Relaxed structures from a DFT study of the bcc Mo(110) / C11b MoSi2(110) junction

They can include metastable forms and reference structures, such as a clean host or a free molecule. Learned potentials proposed many of the starting structures, and made any amorphous part.

The stack (70 Mo and 40 Si atoms), relaxed in r2SCAN under constraints:
110
Lattice="4.4866 0 0 -0.0213 15.7135 0 0 0 34" pbc="T T F"
Mo 2.243 0 6.5
Mo -0.002 1.571 6.5
Mo 2.239 3.143 6.5
Mo -0.006 4.714 6.5
Mo 2.235 6.285 6.5
Mo -0.011 7.857 6.5
Mo 2.231 9.428 6.5
Mo -0.015 10.999 6.5
Mo 2.226 12.571 6.5
Mo -0.019 14.142 6.5
Mo 0 0 8.722
Mo 2.241 1.571 8.722
Mo -0.004 3.143 8.722
Mo 2.237 4.714 8.722
Mo -0.009 6.285 8.722
Mo 2.233 7.857 8.722
Mo -0.013 9.428 8.722
Mo 2.228 10.999 8.722
Mo -0.017 12.571 8.722
Mo 2.224 14.142 8.722
Mo 2.247 -0.001 10.943
Mo -0.002 1.573 10.944
Mo 2.229 3.147 10.948
Mo 4.465 4.715 10.944
Mo 2.223 6.282 10.95
Mo 4.473 7.856 10.946
Mo 2.23 9.428 10.946
Mo -0.005 11.002 10.95
Mo 2.24 12.569 10.944
Mo -0.008 14.138 10.947
Mo 0.002 0.007 13.142
Mo 2.247 1.563 13.143
Mo 2.233 7.862 13.148
Mo 4.466 9.422 13.149
Mo 4.465 3.144 13.17
Mo 2.201 4.72 13.184
Mo 4.456 6.278 13.175
Mo 2.246 11.005 13.177
Mo 0.018 12.565 13.183
Mo 2.245 14.139 13.166
Mo -0.001 1.596 15.302
Mo 4.463 7.845 15.303
Mo 2.232 9.439 15.307
Mo 2.231 15.684 15.296
Mo 2.189 3.112 15.441
Mo 4.439 4.716 15.411
Mo 2.266 12.568 15.41
Mo 0.038 14.17 15.431
Mo 2.168 6.315 15.465
Mo 0.041 10.969 15.474
Mo 3.356 0.809 17.728
Si 1.146 2.134 17.677
Si 3.453 3.406 17.674
Si 3.467 6.002 17.668
Si 1.131 7.364 17.658
Mo 3.356 8.662 17.734
Si 1.094 9.961 17.666
Si 3.239 11.324 17.674
Si 3.245 13.921 17.664
Si 1.058 15.197 17.665
Mo 1.195 4.706 17.804
Mo 1.02 12.618 17.803
Si 2.242 8.015 19.947
Si 4.463 9.311 19.948
Si 2.242 0.158 19.957
Si 4.477 1.454 19.958
Mo 2.253 2.762 19.981
Si 0.02 4.085 19.971
Si 2.263 5.383 19.97
Mo 0.004 6.703 19.968
Mo 2.213 10.623 19.969
Si 4.44 11.944 19.97
Si 2.195 13.242 19.968
Mo 4.447 14.565 19.979
Mo 3.361 0.806 22.247
Si 1.129 2.121 22.224
Si 3.356 3.416 22.23
Mo 1.122 4.737 22.245
Si 3.372 6.051 22.226
Si 1.106 7.347 22.226
Mo 3.351 8.663 22.239
Si 1.11 9.979 22.226
Si 3.33 11.275 22.227
Mo 1.093 12.59 22.244
Si 3.345 13.91 22.229
Si 1.085 15.206 22.223
Si 2.253 0.16 24.497
Si 4.47 1.453 24.497
Mo 2.237 2.771 24.497
Si 0.004 4.089 24.497
Si 2.222 5.381 24.497
Mo 4.475 6.699 24.497
Si 2.242 8.017 24.497
Si 4.46 9.309 24.497
Mo 2.227 10.627 24.497
Si -0.007 11.945 24.497
Si 2.211 13.238 24.497
Mo 4.464 14.556 24.497
Mo 3.361 0.806 26.763
Si 1.128 2.125 26.763
Si 3.346 3.417 26.763
Mo 1.113 4.735 26.763
Si 3.366 6.053 26.763
Si 1.097 7.345 26.763
Mo 3.351 8.663 26.763
Si 1.118 9.981 26.763
Si 3.335 11.274 26.763
Mo 1.102 12.592 26.763
Si 3.356 13.91 26.763
Si 1.087 15.202 26.763

The stack (70 Mo and 40 Si atoms), relaxed in r2SCAN under constraints:
110
Lattice="4.4866 0 0 -0.0213 15.7135 0 0 0 34" pbc="T T F"
Mo 2.243 0 6.5
Mo -0.002 1.571 6.5
Mo 2.239 3.143 6.5
Mo -0.006 4.714 6.5
Mo 2.235 6.285 6.5
Mo -0.011 7.857 6.5
Mo 2.231 9.428 6.5
Mo -0.015 10.999 6.5
Mo 2.226 12.571 6.5
Mo -0.019 14.142 6.5
Mo 0 0 8.722
Mo 2.241 1.571 8.722
Mo -0.004 3.143 8.722
Mo 2.237 4.714 8.722
Mo -0.009 6.285 8.722
Mo 2.233 7.857 8.722
Mo -0.013 9.428 8.722
Mo 2.228 10.999 8.722
Mo -0.017 12.571 8.722
Mo 2.224 14.142 8.722
Mo 2.219 0.002 10.944
Mo 4.467 1.574 10.947
Mo 0.011 4.712 10.947
Mo 2.259 6.283 10.944
Mo 0.015 7.858 10.945
Mo 2.25 9.43 10.949
Mo -0.015 10.999 10.949
Mo 2.207 12.568 10.949
Mo 4.442 14.141 10.945
Mo 2.239 3.143 10.95
Mo 4.44 0.006 13.148
Mo 0.037 6.279 13.148
Mo 2.175 14.135 13.149
Mo 2.199 1.571 13.168
Mo 4.482 3.143 13.19
Mo 2.279 4.715 13.166
Mo 2.282 7.864 13.15
Mo 0.033 9.421 13.171
Mo 2.229 11 13.184
Mo 4.425 12.578 13.169
Mo 2.329 6.301 15.327
Mo 0.091 7.83 15.343
Mo 4.368 14.17 15.334
Mo 2.126 15.698 15.332
Mo 4.436 1.572 15.375
Mo 0.041 4.713 15.37
Mo 2.293 9.427 15.383
Mo 2.164 12.57 15.378
Mo 2.237 3.145 15.506
Mo -0.013 11.002 15.473
Si 1.007 6.435 17.598
Si 3.225 7.751 17.601
Si 1.228 14.279 17.6
Si 3.453 15.592 17.598
Si 3.424 2.477 17.705
Si 1.058 3.836 17.705
Si 3.299 10.384 17.717
Si 1.152 11.645 17.718
Mo 1.201 1.184 17.772
Mo 3.28 5.13 17.769
Mo 1.031 9.083 17.77
Mo 3.423 12.947 17.766
Si 0.029 0.54 19.943
Si 4.449 5.774 19.942
Si 2.258 1.839 19.966
Mo -0.004 3.158 19.976
Si 2.221 4.476 19.965
Mo 2.205 7.089 19.962
Si 4.448 8.395 19.953
Si 2.203 9.693 19.968
Mo 4.471 11.015 19.985
Si 2.252 12.336 19.967
Si 0.007 13.633 19.953
Mo 2.251 14.939 19.963
Mo 1.126 1.194 22.238
Si 3.372 2.508 22.228
Si 1.106 3.808 22.228
Mo 3.352 5.121 22.238
Si 1.111 6.44 22.218
Si 3.333 7.733 22.215
Mo 1.099 9.049 22.243
Si 3.355 10.365 22.227
Si 1.101 11.663 22.226
Mo 3.357 12.979 22.243
Si 1.123 14.295 22.215
Si 3.345 15.588 22.218
Si 0.011 0.547 24.493
Si 2.228 1.839 24.493
Mo -0.005 3.157 24.493
Si 2.249 4.476 24.493
Si 4.466 5.768 24.493
Mo 2.233 7.086 24.493
Si 0 8.404 24.493
Si 2.218 9.696 24.493
Mo -0.015 11.014 24.493
Si 2.238 12.332 24.493
Si 4.456 13.625 24.493
Mo 2.223 14.943 24.493
Mo 1.12 1.193 26.759
Si 3.373 2.511 26.759
Si 1.104 3.804 26.759
Mo 3.358 5.122 26.759
Si 1.125 6.44 26.759
Si 3.342 7.732 26.759
Mo 1.109 9.05 26.759
Si 3.363 10.368 26.759
Si 1.094 11.66 26.759
Mo 3.347 12.978 26.759
Si 1.114 14.296 26.759
Si 3.332 15.589 26.759

One of the parted halves (50 Mo atoms), relaxed in r2SCAN with the first 20 atoms held:
50
Lattice="4.4866 0 0 -0.0213 15.7135 0 0 0 34" pbc="T T F"
Mo 2.243 0 6.5
Mo -0.002 1.571 6.5
Mo 2.239 3.143 6.5
Mo -0.006 4.714 6.5
Mo 2.235 6.285 6.5
Mo -0.011 7.857 6.5
Mo 2.231 9.428 6.5
Mo -0.015 10.999 6.5
Mo 2.226 12.571 6.5
Mo -0.019 14.142 6.5
Mo 0 0 8.722
Mo 2.241 1.571 8.722
Mo -0.004 3.143 8.722
Mo 2.237 4.714 8.722
Mo -0.009 6.285 8.722
Mo 2.233 7.857 8.722
Mo -0.013 9.428 8.722
Mo 2.228 10.999 8.722
Mo -0.017 12.571 8.722
Mo 2.224 14.142 8.722
Mo 2.243 -0.001 10.945
Mo -0.002 1.572 10.946
Mo 2.239 3.142 10.946
Mo -0.006 4.715 10.946
Mo 2.235 6.285 10.946
Mo -0.011 7.857 10.946
Mo 2.231 9.427 10.946
Mo -0.015 11 10.946
Mo 2.226 12.57 10.946
Mo -0.019 14.143 10.945
Mo 0 0 13.182
Mo 2.241 1.571 13.183
Mo -0.004 3.143 13.183
Mo 2.237 4.714 13.183
Mo -0.008 6.285 13.183
Mo 2.233 7.857 13.183
Mo -0.013 9.428 13.183
Mo 2.228 10.999 13.183
Mo -0.017 12.571 13.183
Mo 2.224 14.142 13.183
Mo 2.244 0 15.293
Mo -0.002 1.571 15.292
Mo 2.24 3.142 15.293
Mo -0.006 4.714 15.293
Mo 2.235 6.285 15.293
Mo -0.01 7.857 15.293
Mo 2.231 9.428 15.293
Mo -0.014 11 15.293
Mo 2.227 12.571 15.292
Mo -0.019 14.143 15.293

One of the parted halves (20 Mo and 40 Si atoms), relaxed in r2SCAN with the first 24 atoms held:
60
Lattice="4.4866 0 0 -0.0213 15.7135 0 0 0 34" pbc="T T F"
Si 0.011 0.547 24.493
Si 2.228 1.839 24.493
Mo -0.005 3.157 24.493
Si 2.249 4.476 24.493
Si 4.466 5.768 24.493
Mo 2.233 7.086 24.493
Si 0 8.404 24.493
Si 2.218 9.696 24.493
Mo -0.015 11.014 24.493
Si 2.238 12.332 24.493
Si 4.456 13.625 24.493
Mo 2.223 14.943 24.493
Mo 1.12 1.193 26.759
Si 3.373 2.511 26.759
Si 1.104 3.804 26.759
Mo 3.358 5.122 26.759
Si 1.125 6.44 26.759
Si 3.342 7.732 26.759
Mo 1.109 9.05 26.759
Si 3.363 10.368 26.759
Si 1.094 11.66 26.759
Mo 3.347 12.978 26.759
Si 1.114 14.296 26.759
Si 3.332 15.589 26.759
Si 3.384 2.526 17.702
Si 1.089 3.789 17.702
Si 1.133 6.453 17.706
Si 3.329 7.72 17.705
Si 3.373 10.381 17.705
Si 1.081 11.648 17.705
Si 1.125 14.309 17.704
Si 3.319 15.575 17.705
Mo 1.118 1.192 17.791
Mo 3.354 5.124 17.791
Mo 1.107 9.05 17.791
Mo 3.346 12.978 17.792
Si 0.013 0.55 19.943
Si 2.224 1.838 19.942
Si 2.25 4.478 19.942
Si 4.461 5.766 19.943
Si 0.002 8.407 19.943
Si 2.213 9.695 19.943
Si 2.24 12.335 19.943
Si 4.451 13.623 19.943
Mo 4.48 3.158 19.987
Mo 2.231 7.087 19.988
Mo 4.47 11.014 19.988
Mo 2.221 14.943 19.988
Mo 1.119 1.194 22.239
Si 3.366 2.508 22.225
Si 1.11 3.808 22.224
Mo 3.357 5.122 22.239
Si 1.118 6.436 22.225
Si 3.347 7.736 22.224
Mo 1.108 9.051 22.239
Si 3.356 10.365 22.225
Si 1.099 11.665 22.225
Mo 3.346 12.979 22.239
Si 1.107 14.293 22.225
Si 3.337 15.593 22.225
